Relaxed crystal structures

Zr4Co2Cd2In3 (P2/m), relaxed in r2SCAN:
{"group": "P2/m", "cell": {"a": 7.437, "b": 3.261, "c": 9.177, "beta": 94.69}, "sites": [["Zr", "2m", 0.2963, 0, 0.5623], ["Zr", "2m", 0.3193, 0, 0.1593], ["Co", "2n", 0.4244, 0.5, 0.3659], ["Cd", "2n", 0.339, 0.5, 0.8596], ["In", "1b", 0, 0.5, 0], ["In", "2n", 0.0387, 0.5, 0.3318]]}

Co2ZrSb (Fm-3m), relaxed in r2SCAN:
{"group": "Fm-3m", "cell": {"a": 6.282}, "sites": [["Zr", "4a", 0, 0, 0], ["Sb", "4b", 0.5, 0.5, 0.5], ["Co", "8c", 0.25, 0.25, 0.25]]}

Co2ZrPb (Fm-3m), relaxed in r2SCAN:
{"group": "Fm-3m", "cell": {"a": 6.349}, "sites": [["Zr", "4a", 0, 0, 0], ["Pb", "4b", 0.5, 0.5, 0.5], ["Co", "8c", 0.25, 0.25, 0.25]]}

Co2ZrGe (Fm-3m), relaxed in r2SCAN:
{"group": "Fm-3m", "cell": {"a": 6.036}, "sites": [["Zr", "4a", 0, 0, 0], ["Ge", "4b", 0.5, 0.5, 0.5], ["Co", "8c", 0.25, 0.25, 0.25]]}

ZrMnCoRh (F-43m), relaxed in r2SCAN:
{"group": "F-43m", "cell": {"a": 6.241}, "sites": [["Zr", "4a", 0, 0, 0], ["Mn", "4b", 0.5, 0.5, 0.5], ["Co", "4c", 0.25, 0.25, 0.25], ["Rh", "4d", 0.75, 0.75, 0.75]]}
